Relaxed structures from a DFT study of the gas-phase abstraction CuCl + H → Cu + HCl

They can include metastable forms and fragments. Learned potentials proposed many of the starting structures.

The reactants' complex (1 Cl, 1 Cu and 1 H atoms, doublet), relaxed in ωB97X-D3(BJ):
3
pbc="F F F"
Cu 0.149 -0.136 0.075
Cl -1.309 1.208 -0.698
H 1.16 -1.071 0.623
